Relaxed structures: Fm-3m VN(100) on Fm-3m TiC(100)

9 cells of VN(100) on 8 of TiC(100), with [01-1] along [001]; the film is strained by −0.5% and −0.5% in the plane and +0.5% along its normal. The learned potential PET-MAD placed the film on the substrate, for up to three pairs of terminations. DFT then relaxed up to 6 Å on each side of the interface, with the rest of the substrate held and the rest of the film rigid, and the same atoms of each slab alone.

The interface (48 C, 54 N, 48 Ti and 54 V atoms), relaxed in r2SCAN+rVV10:
204
Lattice="6.1178 6.1178 0 -6.1178 6.1178 0 0 0 38.4" pbc="T T F"
C -0.001 0 7.356
C -3.06 3.059 7.356
C -0.001 3.059 7.356
C 3.058 3.059 7.356
C -3.06 6.118 7.356
C -0.001 6.118 7.356
C 3.058 6.118 7.356
C -0.001 9.177 7.356
Ti -1.531 1.53 7.457
Ti 1.528 1.53 7.457
Ti -4.59 4.589 7.457
Ti -1.531 4.589 7.457
Ti 1.528 4.589 7.457
Ti 4.587 4.589 7.457
Ti -1.531 7.648 7.457
Ti 1.528 7.648 7.457
Ti -0.001 0.002 9.546
C 1.528 1.529 9.529
Ti -3.06 3.061 9.546
Ti -0.001 3.061 9.546
Ti 3.058 3.061 9.546
C -1.531 4.588 9.529
C 1.528 4.588 9.529
C 4.587 4.588 9.529
Ti -3.06 6.12 9.546
Ti -0.001 6.12 9.546
Ti 3.058 6.12 9.546
C -1.531 7.647 9.529
C 1.528 7.647 9.529
C 4.587 7.647 9.529
Ti -0.001 9.178 9.546
C 1.528 10.706 9.529
C 0 -0.001 11.682
Ti -1.53 1.532 11.69
Ti 1.528 1.532 11.69
C -3.059 3.058 11.682
C 0 3.058 11.682
C 3.059 3.058 11.682
Ti -4.589 4.591 11.69
Ti -1.53 4.591 11.69
Ti 1.528 4.591 11.69
Ti 4.587 4.591 11.69
C -3.059 6.117 11.682
C 0 6.117 11.682
C 3.058 6.117 11.682
Ti -1.53 7.65 11.69
Ti 1.528 7.649 11.69
C 0 9.176 11.682
Ti 0.002 0.002 13.841
C -1.524 1.53 13.848
Ti -3.06 3.062 13.841
Ti 0.003 3.058 13.841
Ti -3.059 6.125 13.831
Ti -0.005 6.121 13.835
Ti 3.058 6.116 13.841
Ti -3.059 9.171 13.831
Ti -0.005 9.175 13.835
C -4.589 4.59 13.854
C -1.532 4.592 13.855
C 1.529 4.589 13.854
C 4.586 4.586 13.855
C -4.584 7.648 13.866
C -1.536 7.648 13.866
C 1.526 7.648 13.851
Ti 1.517 1.53 15.985
C -0.003 3.059 16.016
C 3.053 3.061 16.048
Ti -1.535 4.573 15.971
Ti 1.527 4.598 15.969
Ti 4.582 4.605 15.971
C -3.064 6.116 16.048
C 0.001 6.121 16.016
C 3.058 6.121 16.008
C 6.115 6.118 16.016
Ti -1.528 7.648 15.978
Ti 1.55 7.648 15.977
Ti 4.582 7.648 15.982
C 0 9.174 16.016
C 3.058 9.175 16.008
Ti 1.527 10.697 15.969
Ti 0.029 6.102 18.049
Ti 0.028 9.194 18.049
Ti -0.04 3.103 18.092
Ti 3.054 3.103 18.071
Ti -3.063 6.074 18.07
Ti 3.051 6.121 18.135
C 4.583 7.649 18.138
Ti 3.051 9.175 18.138
Ti -0.041 12.192 18.091
C -1.536 4.562 18.188
C 1.505 4.628 18.177
C 4.581 4.617 18.19
C 1.576 7.647 18.179
C 1.505 10.667 18.178
C 1.499 1.529 18.313
C -1.503 7.648 18.35
V 1.209 1.526 20.19
V -1.322 7.649 20.25
N 0.768 3.39 20.625
N -3.322 3.504 20.624
N 2.792 5.654 20.635
N -5.347 5.773 20.627
N -1.318 1.519 20.81
N -1.214 5.598 20.806
N 0.628 7.639 20.783
V 2.601 7.639 20.83
N -1.212 9.681 20.805
V -1.347 3.438 20.869
V 0.813 5.374 20.869
V 4.771 5.715 20.87
N -3.17 7.638 20.89
V 0.822 9.905 20.867
V 2.909 3.64 20.975
V -3.208 5.516 20.973
V 0.753 3.565 22.646
V -5.359 5.595 22.646
V -3.26 3.504 22.721
V 2.856 5.665 22.73
V 0.839 7.639 22.656
V -1.156 1.519 22.773
N 0.774 1.522 22.832
N -1.238 3.594 22.833
N 4.881 5.566 22.835
N -1.26 7.64 22.829
N 2.873 7.643 22.84
V -1.231 9.521 22.848
N 2.815 3.577 22.885
N -3.302 5.585 22.886
N 0.805 5.614 22.851
V -1.233 5.758 22.85
V -3.397 7.637 22.892
N 0.805 9.665 22.85
N -1.271 1.523 24.892
V 0.82 1.532 24.907
N -3.281 3.533 24.869
N 0.79 3.529 24.853
V 2.817 3.613 24.936
V -3.312 5.544 24.94
N -5.326 5.637 24.855
N -1.251 5.584 24.912
N 2.84 5.628 24.872
N -3.243 7.64 24.929
V -1.16 7.64 24.891
N 0.773 7.637 24.874
N -1.247 9.695 24.911
V -1.232 3.512 24.97
V 0.792 5.512 24.976
V 4.897 5.653 24.966
V 2.701 7.638 24.987
V 0.794 9.759 24.974
V -1.246 1.522 26.949
N 0.793 1.522 26.949
V -3.285 3.562 26.949
N -1.246 3.562 26.949
V 0.793 3.562 26.949
N 2.833 3.562 26.949
V -5.324 5.601 26.949
N -3.285 5.601 26.949
V -1.246 5.601 26.949
N 0.793 5.601 26.949
V 2.832 5.601 26.949
N 4.872 5.601 26.949
V -3.285 7.64 26.949
N -1.246 7.64 26.949
V 0.793 7.64 26.949
N 2.833 7.64 26.949
V -1.246 9.679 26.949
N 0.793 9.679 26.949
N -1.24 1.518 28.986
N -3.28 3.557 28.986
N 0.799 3.557 28.986
N -5.319 5.597 28.986
N -1.24 5.597 28.986
N 2.838 5.597 28.986
N -3.28 7.636 28.986
N 0.799 7.636 28.986
N -1.24 9.675 28.986
V 0.798 1.517 29.105
V -1.241 3.557 29.105
V 2.837 3.557 29.105
V -3.281 5.596 29.105
V 0.798 5.596 29.105
V 4.876 5.596 29.105
V -1.241 7.635 29.105
V 2.837 7.635 29.105
V 0.798 9.674 29.105
V -1.248 1.523 30.907
V -3.287 3.562 30.907
V 0.791 3.562 30.907
V -5.327 5.602 30.907
V -1.248 5.602 30.907
V 2.83 5.602 30.907
V -3.287 7.641 30.907
V 0.791 7.641 30.907
V -1.248 9.68 30.907
N 0.795 1.524 31.161
N -1.244 3.563 31.161
N 2.835 3.563 31.161
N -3.283 5.603 31.161
N 0.795 5.603 31.161
N 4.874 5.603 31.161
N -1.244 7.642 31.161
N 2.835 7.642 31.161
N 0.796 9.681 31.161

The strained slab of Fm-3m VN(100) alone (54 N and 54 V atoms), relaxed in r2SCAN+rVV10:
108
Lattice="6.1178 6.1178 0 -6.1178 6.1178 0 0 0 24" pbc="T T F"
N -1.158 1.609 6.722
N -3.18 3.656 6.726
N 2.902 5.711 6.719
N 0.896 7.762 6.723
N 0.89 3.662 6.801
N -5.229 5.703 6.798
N -1.152 5.706 6.786
N -1.156 9.779 6.785
N -3.198 7.743 6.869
V 0.845 1.597 7.049
V -1.138 3.643 7.027
V 2.913 3.701 7.049
V -3.158 5.671 7.049
V 0.86 5.738 7.023
V 4.928 5.681 7.027
V 2.941 7.739 6.977
V -1.126 7.763 7.05
V 0.904 9.8 7.023
V -1.152 1.628 8.824
V -3.198 3.667 8.823
V 2.922 5.7 8.82
V 0.881 7.743 8.819
V 0.899 3.657 8.902
V -5.226 5.72 8.903
V -1.17 5.706 8.9
N 0.878 5.707 8.946
N 4.959 5.699 8.949
N 2.925 7.742 8.894
V -1.157 9.767 8.896
N 0.887 9.788 8.947
N 0.883 1.632 8.975
N -1.151 3.661 8.951
N 2.932 3.665 8.975
N -3.199 5.705 8.974
V -3.195 7.744 8.967
N -1.155 7.736 8.974
N -1.197 1.537 10.953
N -3.105 3.624 10.953
N 0.954 3.747 10.99
N -1.221 5.622 10.988
N 2.837 5.744 10.952
N -5.314 5.771 10.99
N -3.193 7.743 11.034
N 0.923 7.83 10.952
N -1.071 9.713 10.987
V 0.765 1.754 11.066
V -1.029 3.52 11.085
V 3.055 3.782 11.068
V -3.32 5.582 11.067
V 4.823 5.578 11.083
V 0.764 5.842 11.083
V -1.035 7.615 11.068
V 2.919 7.742 11.083
V 1.027 9.903 11.085
V -1.155 1.626 13.035
N 0.884 1.626 13.035
V -3.194 3.665 13.035
N -1.155 3.665 13.035
V 0.884 3.665 13.035
N 2.923 3.665 13.035
V -5.234 5.704 13.035
N -3.194 5.704 13.035
V -1.155 5.704 13.035
N 0.884 5.704 13.035
V 2.923 5.704 13.035
N 4.963 5.704 13.035
V -3.194 7.744 13.035
N -1.155 7.744 13.035
V 0.884 7.744 13.035
N 2.923 7.744 13.035
V -1.155 9.783 13.035
N 0.884 9.783 13.035
N -1.15 1.622 15.072
N -3.189 3.661 15.072
N 0.89 3.661 15.072
N -5.228 5.7 15.072
N -1.15 5.7 15.072
N 2.929 5.7 15.072
N -3.189 7.739 15.072
N 0.89 7.739 15.072
N -1.15 9.779 15.072
V 0.889 1.621 15.191
V -1.151 3.66 15.191
V 2.928 3.66 15.191
V -3.19 5.699 15.191
V 0.889 5.699 15.191
V 4.967 5.699 15.191
V -1.15 7.739 15.191
V 2.928 7.739 15.191
V 0.889 9.778 15.191
V -1.157 1.627 16.993
V -3.197 3.666 16.993
V 0.882 3.666 16.993
V -5.236 5.705 16.993
V -1.157 5.705 16.993
V 2.921 5.705 16.993
V -3.197 7.745 16.993
V 0.882 7.745 16.993
V -1.157 9.784 16.993
N 0.886 1.628 17.247
N -1.153 3.667 17.247
N 2.926 3.667 17.247
N -3.192 5.706 17.247
N 0.886 5.706 17.247
N 4.965 5.706 17.247
N -1.153 7.746 17.247
N 2.926 7.746 17.247
N 0.886 9.785 17.247
